Relaxed structures: Fm-3m MgO(100) on R3m GeTe(11-20)

6 cells of MgO(100) on 2 of GeTe(11-20), with [001] along [1-10-1]; the film is strained by +3.9% and −5.0% in the plane and +0.6% along its normal. The learned potential PET-MAD placed the film on the substrate, for up to three pairs of terminations. DFT then relaxed up to 6 Å on each side of the interface, with the rest of the substrate held and the rest of the film rigid, and the same atoms of each slab alone.

The interface (22 Ge, 54 Mg, 54 O and 22 Te atoms), relaxed in r2SCAN+rVV10:
152
Lattice="4.3195 0 0 0.562 12.0039 0 0 0 56" pbc="T T F"
Te 4.105 2.761 7.54
Te 4.386 8.762 7.54
Ge 4.02 0.068 7.81
Ge 4.301 6.07 7.81
Ge 2.08 2.937 9.421
Ge 2.361 8.939 9.421
Te 2.084 5.783 9.614
Te 2.365 11.785 9.614
Te 4.142 2.795 11.807
Te 4.423 8.796 11.807
Ge 4.233 0.078 11.886
Ge 4.514 6.08 11.886
Ge 2.281 2.988 13.87
Te 2.133 5.795 13.87
Ge 2.562 8.99 13.87
Te 2.414 11.797 13.87
Te 4.152 2.794 15.959
Ge 4.582 5.989 15.959
Te 4.433 8.796 15.959
Ge 4.863 11.991 15.959
Ge 2.281 2.988 18.047
Te 2.133 5.795 18.047
Ge 2.562 8.99 18.047
Te 2.414 11.797 18.047
Te 4.152 2.794 20.135
Ge 4.582 5.989 20.135
Te 4.433 8.796 20.135
Ge 4.863 11.991 20.135
Ge 2.281 2.988 22.224
Te 2.133 5.795 22.224
Ge 2.562 8.99 22.224
Te 2.414 11.797 22.224
Ge 4.227 0.077 24.22
Ge 4.491 6.075 24.215
Te 4.128 2.788 24.301
Te 4.389 8.789 24.317
Ge 2.066 2.968 26.526
Te 2.049 5.803 26.452
Te 2.347 11.799 26.523
Ge 2.34 8.936 26.555
Ge 4.266 6.096 28.304
Ge 4.019 0.148 28.358
Te 4.082 2.805 28.406
Te 4.336 8.754 28.443
Mg 1.975 1.631 31.633
O 4.134 1.617 31.619
O 2.063 3.63 31.595
Mg 4.223 3.622 31.598
Mg 2.159 5.629 31.626
O 4.321 5.635 31.555
O 2.252 7.628 31.59
Mg 4.415 7.643 31.622
Mg 2.351 9.63 31.627
O 4.515 9.639 31.641
O 2.444 11.633 31.57
Mg 4.603 11.627 31.638
O 1.974 1.627 33.729
Mg 4.134 1.63 33.724
Mg 2.066 3.628 33.715
O 4.226 3.634 33.718
O 2.161 5.63 33.719
Mg 4.32 5.628 33.72
Mg 2.255 7.631 33.719
O 4.413 7.624 33.725
O 2.351 9.632 33.731
Mg 4.51 9.631 33.729
Mg 2.443 11.631 33.727
O 4.603 11.633 33.736
Mg 1.974 1.629 35.836
O 4.134 1.63 35.836
O 2.068 3.63 35.832
Mg 4.227 3.629 35.834
Mg 2.161 5.629 35.834
O 4.321 5.629 35.833
O 2.255 7.629 35.834
Mg 4.414 7.629 35.835
Mg 2.349 9.63 35.837
O 4.509 9.629 35.838
O 2.443 11.632 35.838
Mg 4.603 11.632 35.838
O 1.974 1.628 37.946
Mg 4.134 1.628 37.946
Mg 2.068 3.628 37.946
O 4.228 3.628 37.946
O 2.162 5.629 37.946
Mg 4.321 5.629 37.946
Mg 2.255 7.63 37.946
O 4.415 7.63 37.946
O 2.349 9.63 37.946
Mg 4.509 9.63 37.946
Mg 2.442 11.631 37.946
O 4.602 11.631 37.946
Mg 1.974 1.628 40.051
O 4.134 1.628 40.051
O 2.068 3.628 40.051
Mg 4.228 3.628 40.051
Mg 2.162 5.629 40.051
O 4.321 5.629 40.051
O 2.255 7.63 40.051
Mg 4.415 7.63 40.051
Mg 2.349 9.63 40.051
O 4.509 9.63 40.051
O 2.442 11.631 40.051
Mg 4.602 11.631 40.051
O 1.974 1.628 42.157
Mg 4.134 1.628 42.157
Mg 2.068 3.628 42.157
O 4.228 3.628 42.157
O 2.162 5.629 42.157
Mg 4.321 5.629 42.157
Mg 2.255 7.63 42.157
O 4.415 7.63 42.157
O 2.349 9.63 42.157
Mg 4.509 9.63 42.157
Mg 2.442 11.631 42.157
O 4.602 11.631 42.157
O 4.133 1.626 44.248
O 2.067 3.627 44.248
O 4.32 5.628 44.248
O 2.254 7.628 44.248
O 4.508 9.629 44.248
O 2.442 11.629 44.248
Mg 1.97 1.626 44.264
Mg 4.224 3.627 44.264
Mg 2.158 5.627 44.264
Mg 4.411 7.628 44.264
Mg 2.345 9.629 44.264
Mg 4.598 11.629 44.264
O 1.972 1.625 46.347
O 4.225 3.626 46.347
O 2.159 5.626 46.347
O 4.412 7.627 46.347
O 2.346 9.627 46.347
O 4.6 11.628 46.347
Mg 4.136 1.624 46.366
Mg 2.07 3.625 46.366
Mg 4.323 5.626 46.366
Mg 2.257 7.626 46.366
Mg 4.51 9.627 46.366
Mg 2.444 11.628 46.366
Mg 1.974 1.624 48.461
O 4.133 1.625 48.477
O 2.067 3.625 48.477
Mg 4.227 3.625 48.461
Mg 2.161 5.626 48.461
O 4.32 5.626 48.477
O 2.254 7.627 48.477
Mg 4.414 7.626 48.461
Mg 2.348 9.627 48.461
O 4.507 9.627 48.477
O 2.441 11.628 48.477
Mg 4.602 11.627 48.461

The strained slab of Fm-3m MgO(100) alone (54 Mg and 54 O atoms), relaxed in r2SCAN+rVV10:
108
Lattice="4.3195 0 0 0.562 12.0039 0 0 0 30.24" pbc="T T F"
Mg 1.977 1.626 6.703
O 4.136 1.626 6.662
O 2.07 3.627 6.662
Mg 4.23 3.627 6.703
Mg 2.164 5.627 6.703
O 4.324 5.627 6.662
O 2.258 7.628 6.662
Mg 4.417 7.628 6.703
Mg 2.351 9.629 6.703
O 4.511 9.629 6.662
O 2.445 11.629 6.662
Mg 4.605 11.629 6.703
O 1.977 1.626 8.798
Mg 4.136 1.626 8.791
Mg 2.07 3.627 8.791
O 4.23 3.627 8.798
O 2.164 5.627 8.798
Mg 4.324 5.627 8.791
Mg 2.258 7.628 8.791
O 4.417 7.628 8.798
O 2.351 9.629 8.798
Mg 4.511 9.629 8.791
Mg 2.445 11.629 8.791
O 4.605 11.629 8.798
Mg 1.977 1.626 10.905
O 4.136 1.626 10.905
O 2.07 3.627 10.905
Mg 4.23 3.627 10.905
Mg 2.164 5.628 10.905
O 4.324 5.628 10.905
O 2.258 7.628 10.905
Mg 4.417 7.628 10.905
Mg 2.351 9.629 10.905
O 4.511 9.629 10.905
O 2.445 11.629 10.905
Mg 4.605 11.629 10.905
O 1.977 1.626 13.015
Mg 4.136 1.626 13.015
Mg 2.07 3.627 13.015
O 4.23 3.627 13.015
O 2.164 5.628 13.015
Mg 4.324 5.628 13.015
Mg 2.258 7.628 13.015
O 4.418 7.628 13.015
O 2.351 9.629 13.015
Mg 4.511 9.629 13.015
Mg 2.445 11.63 13.015
O 4.605 11.63 13.015
Mg 1.977 1.626 15.12
O 4.136 1.626 15.12
O 2.07 3.627 15.12
Mg 4.23 3.627 15.12
Mg 2.164 5.628 15.12
O 4.324 5.628 15.12
O 2.258 7.628 15.12
Mg 4.418 7.628 15.12
Mg 2.351 9.629 15.12
O 4.511 9.629 15.12
O 2.445 11.63 15.12
Mg 4.605 11.63 15.12
O 1.977 1.626 17.226
Mg 4.136 1.626 17.226
Mg 2.07 3.627 17.226
O 4.23 3.627 17.226
O 2.164 5.628 17.226
Mg 4.324 5.628 17.226
Mg 2.258 7.628 17.226
O 4.418 7.628 17.226
O 2.351 9.629 17.226
Mg 4.511 9.629 17.226
Mg 2.445 11.63 17.226
O 4.605 11.63 17.226
Mg 1.973 1.625 19.333
O 4.136 1.625 19.317
O 2.069 3.625 19.317
Mg 4.226 3.625 19.333
Mg 2.16 5.626 19.333
O 4.323 5.626 19.317
O 2.257 7.627 19.317
Mg 4.414 7.626 19.333
Mg 2.348 9.627 19.333
O 4.51 9.627 19.317
O 2.444 11.628 19.317
Mg 4.601 11.628 19.333
O 1.974 1.623 21.416
Mg 4.138 1.623 21.435
Mg 2.072 3.623 21.435
O 4.228 3.624 21.416
O 2.161 5.625 21.416
Mg 4.326 5.624 21.435
Mg 2.26 7.625 21.435
O 4.415 7.625 21.416
O 2.349 9.626 21.416
Mg 4.513 9.625 21.435
Mg 2.447 11.626 21.435
O 4.602 11.627 21.416
Mg 1.976 1.623 23.53
O 4.135 1.623 23.546
O 2.069 3.624 23.546
Mg 4.229 3.623 23.53
Mg 2.163 5.624 23.53
O 4.323 5.625 23.546
O 2.257 7.625 23.546
Mg 4.417 7.625 23.53
Mg 2.351 9.625 23.53
O 4.51 9.626 23.546
O 2.444 11.626 23.546
Mg 4.604 11.626 23.53
